Relaxed structures from a DFT study of Re on Nb's site at the top of the slip by 1/2[1-11] on (110) in Nb (Im-3m)

They can include metastable forms and reference structures, such as a clean host or a free molecule. Learned potentials proposed many of the starting structures, and made any amorphous part.

A guest at one site (Nb107Re), relaxed in r2SCAN with the slip held:
108
Lattice="7.6295 -5.3949 0 1.9074 10.7897 0 -1.4305 0 21.1812" pbc="T T T"
Nb 5.721 -4.046 1.074
Nb 4.771 -1.351 1.075
Nb 7.632 -1.354 1.087
Nb 1.913 -1.35 1.075
Nb 0.961 1.346 1.073
Nb 3.818 1.348 1.096
Nb 6.674 1.348 1.098
Nb 2.86 4.048 1.1
Nb 8.581 4.045 1.077
Nb 5.716 4.054 1.101
Nb 1.904 6.743 1.092
Nb 4.763 6.749 1.079
Nb 3.814 -2.698 3.415
Nb 6.689 -2.705 3.421
Nb 0.003 -0.002 3.403
Nb 2.87 0.003 3.421
Nb 5.731 -0.008 3.443
Nb 1.912 2.698 3.437
Nb 7.625 2.699 3.437
Nb 0.95 5.395 3.435
Nb 3.802 5.404 3.447
Nb 6.671 5.392 3.422
Nb 2.849 8.096 3.426
Nb 4.767 2.699 3.452
Nb 5.716 -4.047 5.717
Nb 1.92 -1.352 5.723
Nb 4.783 -1.364 5.753
Nb 7.64 -1.358 5.753
Nb 0.954 1.33 5.757
Nb 3.83 1.35 5.765
Nb 6.678 1.337 5.773
Nb 5.706 4.045 5.767
Nb 2.854 4.061 5.777
Nb 8.586 4.066 5.759
Nb 1.893 6.757 5.76
Nb 4.754 6.754 5.759
Re 0.006 0.007 7.979
Nb 6.72 -2.856 8.084
Nb 3.815 -2.705 8.077
Nb 5.725 -0.089 8.111
Nb 2.835 0.023 8.051
Nb 1.924 2.715 8.108
Nb 4.767 2.694 8.116
Nb 7.614 2.686 8.11
Nb 0.951 5.398 8.125
Nb 6.706 5.365 8.05
Nb 3.805 5.481 8.115
Nb 2.816 8.256 8.09
Nb 1.374 -0.007 10.498
Nb 8.177 5.385 10.49
Nb 5.246 -2.654 10.554
Nb 4.245 0.021 10.572
Nb 7.125 0.047 10.609
Nb 0.458 2.746 10.593
Nb 3.327 2.684 10.608
Nb 6.203 2.726 10.607
Nb 2.403 5.342 10.612
Nb 5.291 5.397 10.569
Nb 1.448 8.019 10.598
Nb 4.294 8.059 10.556
Nb 3.329 -1.354 12.918
Nb 6.181 -1.335 12.929
Nb 2.369 1.336 12.923
Nb -0.481 1.352 12.898
Nb 5.234 1.357 12.946
Nb 1.424 4.042 12.931
Nb 4.302 4.044 12.944
Nb 7.168 4.059 12.912
Nb 0.48 6.743 12.93
Nb 3.355 6.73 12.928
Nb 6.21 6.752 12.912
Nb 2.39 9.433 12.9
Nb 5.247 -2.696 15.231
Nb 1.429 0.001 15.23
Nb 4.284 0.004 15.248
Nb 0.479 2.698 15.24
Nb 5.252 5.393 15.243
Nb 8.11 5.393 15.224
Nb 1.43 8.091 15.235
Nb 4.291 8.091 15.232
Nb 7.146 0.002 15.254
Nb 3.34 2.697 15.262
Nb 6.196 2.699 15.257
Nb 2.389 5.393 15.255
Nb 3.336 -1.346 17.581
Nb 6.199 -1.348 17.591
Nb -0.476 1.348 17.577
Nb 2.381 1.353 17.593
Nb 5.244 1.351 17.609
Nb 1.43 4.048 17.599
Nb 4.29 4.046 17.606
Nb 7.154 4.042 17.587
Nb 0.478 6.741 17.593
Nb 3.339 6.744 17.588
Nb 6.202 6.741 17.577
Nb 2.384 9.44 17.573
Nb 5.247 -2.702 19.916
Nb 1.433 -0.001 19.919
Nb 4.291 0.001 19.934
Nb 7.147 0.001 19.936
Nb 0.477 2.696 19.929
Nb 3.337 2.701 19.944
Nb 6.197 2.699 19.937
Nb 2.38 5.396 19.937
Nb 5.247 5.395 19.927
Nb 8.111 5.392 19.913
Nb 1.43 8.094 19.921
Nb 4.295 8.092 19.913

A guest at one site (Nb107Re), relaxed in r2SCAN with the slip held:
108
Lattice="7.6295 -5.3949 0 1.9074 10.7897 0 -1.4305 0 21.1812" pbc="T T T"
Nb 5.727 -4.052 1.092
Nb 7.638 -1.353 1.092
Nb 1.901 -1.344 1.092
Nb 4.769 -1.35 1.075
Nb 0.954 1.348 1.087
Nb 6.675 1.344 1.093
Nb 3.811 1.354 1.093
Nb 2.86 4.045 1.092
Nb 5.72 4.046 1.087
Nb 8.583 4.048 1.091
Nb 1.907 6.744 1.085
Nb 4.769 6.749 1.093
Nb 3.816 -2.692 3.437
Nb 6.67 -2.699 3.422
Nb 2.867 0 3.421
Nb 5.722 -0.006 3.437
Nb 4.774 2.697 3.431
Nb 7.634 2.7 3.433
Nb 0.954 5.395 3.433
Nb 3.81 5.392 3.433
Nb 6.67 5.395 3.431
Nb 2.861 8.094 3.432
Nb 0.019 0.032 3.473
Nb 1.889 2.666 3.473
Nb 5.767 -4.051 5.737
Nb 7.651 -1.408 5.74
Nb 1.887 -1.289 5.741
Nb 4.769 -1.349 5.744
Re 0.954 1.348 5.737
Nb 6.674 1.341 5.739
Nb 3.769 1.352 5.737
Nb 2.865 4.048 5.741
Nb 5.721 4.046 5.747
Nb 8.579 4.044 5.74
Nb 1.908 6.745 5.744
Nb 4.769 6.752 5.74
Nb 0.016 0.031 8.026
Nb 1.893 2.668 8.028
Nb 3.806 -2.691 8.07
Nb 6.672 -2.697 8.081
Nb 2.867 -0.001 8.083
Nb 5.731 -0.007 8.069
Nb 4.773 2.687 8.079
Nb 7.634 2.705 8.08
Nb 0.954 5.386 8.078
Nb 3.809 5.387 8.08
Nb 6.67 5.404 8.079
Nb 2.859 8.102 8.08
Nb 5.233 -2.7 10.586
Nb 1.435 0.002 10.565
Nb 4.305 0.003 10.586
Nb 7.152 0.002 10.58
Nb 0.473 2.693 10.565
Nb 3.335 2.696 10.562
Nb 6.205 2.701 10.581
Nb 2.378 5.392 10.583
Nb 5.239 5.394 10.582
Nb 8.111 5.396 10.56
Nb 1.435 8.094 10.585
Nb 4.291 8.092 10.58
Nb 6.2 -1.352 12.927
Nb 3.335 -1.344 12.928
Nb -0.475 1.345 12.921
Nb 2.381 1.354 12.921
Nb 5.244 1.351 12.926
Nb 1.431 4.042 12.923
Nb 4.291 4.046 12.926
Nb 7.156 4.046 12.924
Nb 0.478 6.741 12.929
Nb 3.338 6.744 12.929
Nb 6.2 6.743 12.926
Nb 2.383 9.444 12.924
Nb 5.245 -2.699 15.244
Nb 1.43 0.001 15.243
Nb 4.29 0 15.245
Nb 7.153 -0.002 15.246
Nb 0.477 2.698 15.245
Nb 3.339 2.699 15.244
Nb 6.199 2.695 15.247
Nb 2.386 5.396 15.247
Nb 5.246 5.395 15.245
Nb 8.105 5.394 15.245
Nb 1.43 8.092 15.246
Nb 4.292 8.094 15.248
Nb 6.2 -1.351 17.592
Nb 3.337 -1.347 17.593
Nb -0.477 1.349 17.594
Nb 5.246 1.348 17.593
Nb 2.382 1.35 17.592
Nb 1.432 4.047 17.593
Nb 4.292 4.046 17.593
Nb 7.152 4.044 17.592
Nb 0.478 6.743 17.593
Nb 3.337 6.744 17.595
Nb 6.201 6.742 17.592
Nb 2.383 9.443 17.593
Nb 5.246 -2.698 19.936
Nb 1.431 0 19.937
Nb 4.294 0.001 19.926
Nb 7.151 -0.002 19.934
Nb 0.48 2.701 19.931
Nb 3.337 2.696 19.934
Nb 6.199 2.697 19.934
Nb 2.384 5.395 19.933
Nb 5.245 5.397 19.934
Nb 8.104 5.391 19.929
Nb 1.43 8.094 19.934
Nb 4.291 8.091 19.925

A guest at one site (Nb107Re), relaxed in r2SCAN with the slip held:
108
Lattice="7.6295 -5.3949 0 1.9074 10.7897 0 -1.4305 0 21.1812" pbc="T T T"
Nb 5.718 -4.046 1.081
Nb 1.913 -1.351 1.082
Nb 4.768 -1.353 1.093
Nb 7.63 -1.348 1.09
Nb 0.936 1.319 1.137
Nb 3.818 1.349 1.09
Nb 6.678 1.352 1.09
Nb 2.857 4.043 1.091
Nb 5.717 4.047 1.089
Nb 8.601 4.075 1.136
Nb 1.908 6.744 1.089
Nb 4.77 6.747 1.092
Nb 6.696 -2.758 3.42
Nb 3.815 -2.698 3.419
Re 0 0.001 3.418
Nb 2.806 0 3.42
Nb 5.716 -0.011 3.424
Nb 1.913 2.703 3.424
Nb 4.769 2.698 3.426
Nb 7.623 2.692 3.422
Nb 0.953 5.394 3.424
Nb 3.821 5.406 3.423
Nb 6.731 5.395 3.419
Nb 2.841 8.152 3.42
Nb 5.719 -4.041 5.735
Nb 1.911 -1.353 5.736
Nb 4.77 -1.354 5.724
Nb 7.631 -1.349 5.731
Nb 0.938 1.32 5.688
Nb 3.818 1.346 5.732
Nb 6.679 1.353 5.732
Nb 2.856 4.042 5.733
Nb 5.719 4.049 5.731
Nb 8.6 4.075 5.687
Nb 1.905 6.743 5.729
Nb 4.767 6.748 5.724
Nb 3.813 -2.699 8.08
Nb 6.689 -2.699 8.073
Nb 0.002 -0.001 8.074
Nb 2.855 0 8.071
Nb 5.72 -0.005 8.073
Nb 1.91 2.697 8.075
Nb 4.77 2.699 8.079
Nb 7.628 2.699 8.074
Nb 0.953 5.395 8.081
Nb 3.815 5.4 8.072
Nb 6.684 5.396 8.069
Nb 2.846 8.092 8.073
Nb 5.247 -2.696 10.578
Nb 1.43 -0.001 10.58
Nb 4.292 0.001 10.579
Nb 7.151 0 10.582
Nb 0.479 2.698 10.579
Nb 3.339 2.696 10.582
Nb 6.198 2.697 10.582
Nb 2.385 5.394 10.582
Nb 5.245 5.394 10.578
Nb 8.105 5.395 10.579
Nb 1.428 8.092 10.579
Nb 4.292 8.092 10.578
Nb 3.338 -1.35 12.929
Nb 6.199 -1.35 12.929
Nb -0.478 1.349 12.928
Nb 2.385 1.348 12.929
Nb 5.245 1.347 12.932
Nb 1.432 4.046 12.93
Nb 4.291 4.047 12.93
Nb 7.151 4.047 12.93
Nb 0.477 6.743 12.929
Nb 3.339 6.745 12.93
Nb 6.198 6.744 12.928
Nb 2.384 9.442 12.926
Nb 5.246 -2.7 15.249
Nb 1.429 0.001 15.249
Nb 7.152 0 15.249
Nb 0.477 2.698 15.249
Nb 3.338 2.697 15.25
Nb 6.199 2.696 15.249
Nb 5.247 5.394 15.25
Nb 8.107 5.395 15.25
Nb 1.429 8.095 15.249
Nb 4.291 8.093 15.25
Nb 4.292 -0.001 15.251
Nb 2.384 5.395 15.251
Nb 6.199 -1.35 17.599
Nb 3.339 -1.348 17.592
Nb 2.384 1.347 17.599
Nb 5.247 1.348 17.599
Nb -0.475 1.352 17.597
Nb 1.431 4.046 17.599
Nb 4.291 4.047 17.599
Nb 7.15 4.044 17.597
Nb 0.477 6.745 17.598
Nb 3.336 6.743 17.592
Nb 6.198 6.744 17.602
Nb 2.384 9.442 17.602
Nb 5.255 -2.703 19.94
Nb 1.424 0.007 19.939
Nb 4.29 -0.004 19.94
Nb 7.152 0 19.934
Nb 0.476 2.695 19.94
Nb 3.337 2.697 19.933
Nb 6.198 2.7 19.939
Nb 2.386 5.399 19.94
Nb 5.252 5.388 19.939
Nb 8.107 5.394 19.936
Nb 1.422 8.098 19.939
Nb 4.293 8.092 19.924

A guest at one site (Nb107Re), relaxed in r2SCAN with the slip held:
108
Lattice="7.6295 -5.3949 0 1.9074 10.7897 0 -1.4305 0 21.1812" pbc="T T T"
Nb 5.785 -4.046 1.079
Nb 7.65 -1.408 1.08
Nb 1.888 -1.289 1.08
Nb 4.769 -1.349 1.08
Re 0.955 1.349 1.081
Nb 3.752 1.348 1.08
Nb 6.667 1.338 1.08
Nb 5.721 4.046 1.08
Nb 8.578 4.038 1.079
Nb 2.866 4.054 1.082
Nb 1.907 6.744 1.08
Nb 4.777 6.754 1.08
Nb 3.817 -2.695 3.408
Nb 6.672 -2.695 3.419
Nb 0.019 0.027 3.365
Nb 2.865 -0.002 3.42
Nb 5.719 -0.003 3.409
Nb 1.889 2.671 3.366
Nb 4.771 2.697 3.414
Nb 7.633 2.701 3.413
Nb 0.952 5.395 3.414
Nb 3.812 5.392 3.414
Nb 6.674 5.394 3.413
Nb 2.863 8.093 3.414
Nb 5.729 -4.051 5.727
Nb 7.638 -1.352 5.727
Nb 1.9 -1.345 5.728
Nb 4.768 -1.349 5.738
Nb 0.953 1.349 5.727
Nb 6.675 1.345 5.726
Nb 3.807 1.353 5.727
Nb 2.861 4.045 5.727
Nb 5.722 4.046 5.733
Nb 8.584 4.048 5.727
Nb 1.908 6.744 5.732
Nb 4.769 6.746 5.726
Nb 3.814 -2.698 8.082
Nb 6.679 -2.699 8.074
Nb -0.002 -0.002 8.079
Nb 2.859 0.002 8.074
Nb 5.723 -0.002 8.084
Nb 1.909 2.702 8.08
Nb 4.769 2.697 8.077
Nb 7.629 2.697 8.078
Nb 0.953 5.397 8.078
Nb 3.815 5.394 8.078
Nb 6.676 5.394 8.076
Nb 2.861 8.093 8.078
Nb 5.247 -2.697 10.582
Nb 1.43 -0.001 10.582
Nb 4.29 0 10.583
Nb 7.153 0.001 10.584
Nb 0.476 2.697 10.584
Nb 3.338 2.698 10.584
Nb 6.199 2.697 10.584
Nb 2.386 5.395 10.585
Nb 5.246 5.396 10.582
Nb 8.106 5.393 10.585
Nb 1.43 8.091 10.584
Nb 4.292 8.093 10.584
Nb 3.338 -1.348 12.932
Nb 6.199 -1.349 12.933
Nb -0.476 1.349 12.934
Nb 2.382 1.35 12.932
Nb 5.245 1.349 12.934
Nb 1.431 4.046 12.933
Nb 4.292 4.046 12.932
Nb 7.153 4.046 12.933
Nb 0.477 6.742 12.933
Nb 3.338 6.743 12.934
Nb 6.201 6.744 12.933
Nb 2.383 9.441 12.933
Nb 4.292 0.001 15.249
Nb 4.29 8.091 15.248
Nb 5.246 -2.697 15.258
Nb 1.43 0 15.258
Nb 7.152 -0.001 15.256
Nb 0.479 2.699 15.254
Nb 3.338 2.697 15.256
Nb 6.199 2.699 15.255
Nb 2.384 5.394 15.256
Nb 5.246 5.396 15.255
Nb 8.105 5.393 15.253
Nb 1.43 8.092 15.256
Nb 6.208 -1.352 17.605
Nb 3.339 -1.348 17.59
Nb -0.476 1.348 17.602
Nb 5.242 1.346 17.605
Nb 2.378 1.355 17.605
Nb 1.43 4.044 17.606
Nb 4.291 4.046 17.599
Nb 7.152 4.048 17.604
Nb 0.476 6.743 17.599
Nb 3.34 6.748 17.604
Nb 6.206 6.738 17.603
Nb 2.376 9.444 17.604
Nb 5.24 -2.695 19.927
Nb 1.436 -0.004 19.929
Nb 4.289 -0.003 19.941
Nb 7.151 0 19.937
Nb 3.34 2.698 19.937
Nb 6.202 2.701 19.936
Nb 2.381 5.392 19.937
Nb 5.244 5.396 19.935
Nb 1.431 8.091 19.936
Nb 4.293 8.095 19.941
Nb 0.457 2.668 19.986
Nb 8.126 5.424 19.984

A guest at one site (Nb107Re), relaxed in r2SCAN with the slip held:
108
Lattice="7.6295 -5.3949 0 1.9074 10.7897 0 -1.4305 0 21.1812" pbc="T T T"
Nb 1.928 -1.321 1.023
Nb 3.796 1.32 1.024
Nb 5.725 -4.044 1.066
Nb 4.775 -1.352 1.079
Nb 7.628 -1.351 1.066
Nb 6.678 1.348 1.07
Nb 0.948 1.352 1.078
Nb 2.859 4.046 1.07
Nb 5.718 4.043 1.069
Nb 8.581 4.047 1.069
Nb 1.909 6.747 1.069
Nb 4.77 6.743 1.07
Nb 3.807 -2.695 3.41
Nb 6.676 -2.697 3.425
Nb 0.006 -0.005 3.41
Nb 2.861 -0.001 3.412
Nb 5.716 0.006 3.41
Nb 1.914 2.694 3.41
Nb 4.768 2.696 3.409
Nb 7.63 2.698 3.416
Nb 0.951 5.393 3.411
Nb 3.815 5.395 3.415
Nb 6.677 5.397 3.409
Nb 2.862 8.094 3.408
Nb 5.721 -4.048 5.739
Nb 1.907 -1.351 5.734
Nb 4.767 -1.35 5.729
Nb 7.63 -1.347 5.739
Nb 0.955 1.349 5.73
Nb 3.816 1.35 5.734
Nb 6.675 1.348 5.732
Nb 2.861 4.045 5.733
Nb 5.721 4.046 5.731
Nb 8.584 4.048 5.732
Nb 1.908 6.745 5.732
Nb 4.768 6.745 5.732
Nb 3.814 -2.697 8.083
Nb 6.676 -2.697 8.083
Nb 0.001 0.001 8.083
Nb 2.861 0 8.083
Nb 5.721 0.001 8.083
Nb 1.908 2.697 8.083
Nb 4.77 2.697 8.082
Nb 7.629 2.698 8.083
Nb 0.954 5.394 8.083
Nb 3.815 5.393 8.083
Nb 6.675 5.396 8.082
Nb 2.86 8.092 8.084
Nb 5.245 -2.697 10.588
Nb 1.431 0 10.588
Nb 4.29 -0.001 10.588
Nb 7.153 -0.001 10.589
Nb 0.478 2.697 10.588
Nb 3.339 2.698 10.587
Nb 6.199 2.697 10.588
Nb 2.384 5.396 10.588
Nb 5.245 5.395 10.588
Nb 8.108 5.394 10.588
Nb 1.429 8.092 10.588
Nb 4.291 8.093 10.588
Nb 3.337 -1.349 12.941
Nb 6.2 -1.347 12.932
Nb -0.476 1.35 12.941
Nb 5.244 1.347 12.939
Nb 2.385 1.351 12.937
Nb 1.431 4.045 12.939
Nb 4.291 4.045 12.939
Nb 7.154 4.047 12.939
Nb 0.478 6.744 12.94
Nb 3.338 6.745 12.938
Nb 6.198 6.742 12.932
Nb 2.383 9.44 12.937
Nb 5.245 -2.698 15.245
Nb 1.43 0.001 15.259
Nb 4.285 0.005 15.261
Nb 7.151 -0.002 15.262
Nb 0.484 2.695 15.261
Nb 3.337 2.695 15.263
Nb 6.198 2.697 15.255
Nb 2.384 5.395 15.256
Nb 5.247 5.397 15.26
Nb 8.112 5.389 15.261
Nb 1.431 8.094 15.262
Nb 4.285 8.096 15.261
Nb 3.343 -1.352 17.593
Nb 6.196 -1.351 17.605
Nb 2.364 1.321 17.648
Nb 5.248 1.348 17.602
Nb -0.483 1.352 17.592
Nb 1.429 4.046 17.601
Nb 4.29 4.042 17.602
Nb 7.151 4.047 17.601
Nb 0.481 6.747 17.602
Nb 3.34 6.744 17.601
Nb 6.201 6.746 17.605
Nb 2.403 9.47 17.647
Nb 5.245 -2.697 19.926
Re 1.431 0 19.926
Nb 4.23 -0.001 19.926
Nb 7.144 -0.011 19.926
Nb 0.497 2.639 19.927
Nb 3.344 2.704 19.927
Nb 6.199 2.697 19.926
Nb 2.384 5.395 19.926
Nb 5.253 5.406 19.926
Nb 8.168 5.395 19.927
Nb 1.425 8.085 19.925
Nb 4.272 8.151 19.925
